Crystal record: La3Pd2Ge4 (C2/m)

This crystal was derived from La3Pt2Ge4 (C2/m; itself a constructed crystal) by replacing Pt by Pd.

We optimised the atoms and lattice with plane-wave r2SCAN in VASP, keeping the symmetry. We then ran MS2 (VASP) on the result. For comparison we relaxed it with PBEsol (VASP) and the machine-learned potential PET-MAD-S 1.6.

Computing times, on virtual CPUs of a shared Intel Xeon server
Method | k-points | One run
r2SCAN (VASP) | 7×7×4 | 2.4 min on 16 CPUs
PBEsol (VASP) | 7×7×4 | 2.8 min on 6 CPUs
MS2 (VASP) | 7×7×4 | 12 min on 2 CPUs
TASK (VASP) | 7×7×4 | 6.7 min on 6 CPUs
PET-MAD-S 1.6 | n/a | under 1 s on 1 CPU
One run is the wall time to compute the 9-atom cell from scratch, at fixed geometry with those k-points, plus any analysis of its bands, orbitals and charges, which differs between methods.

The density of states is a broadened average over interpolated bands, and can be 20% or more from the value at the Fermi level itself.

Property | r2SCAN | PBEsol | PET-MAD-S 1.6 | MS2
Formation energy (eV/atom) | −1.006 | −0.935 | −1.004 | n/a
Volume per atom (Å³) | 23.28 | 22.44 | 23.04 | n/a
Bulk modulus (GPa) | n/a | n/a | 73 | n/a
Density of states within 0.4 eV of E_F (states/eV per atom) | 0.52 | 0.57 | n/a | 0.58

It has no band gap in r2SCAN, and the states at the Fermi level are mainly Ge p, La d and Pd d. r2SCAN in the program GPAW has no result, as it didn't converge within the allowed steps. PBEsol in the program GPAW has no result, as it didn't converge within the allowed steps.

At 0 K, PET-MAD-S 1.6 finds no imaginary vibration in a supercell of 72 atoms.

The crystal is monoclinic (C2/m). Its primitive cell in POSCAR format:
La3Pd2Ge4
1.0
5.7331 -2.1667 -0.01
5.7331 2.1667 -0.01
-1.703 0 8.4353
Ge La Pd
4 3 2
Direct
0.0517 0.0517 0.3841
0.9483 0.9483 0.6159
0.2792 0.2792 0.9371
0.7208 0.7208 0.0629
0 0 0
0.3351 0.3351 0.3356
0.6649 0.6649 0.6644
0.3906 0.3906 0.7198
0.6094 0.6094 0.2802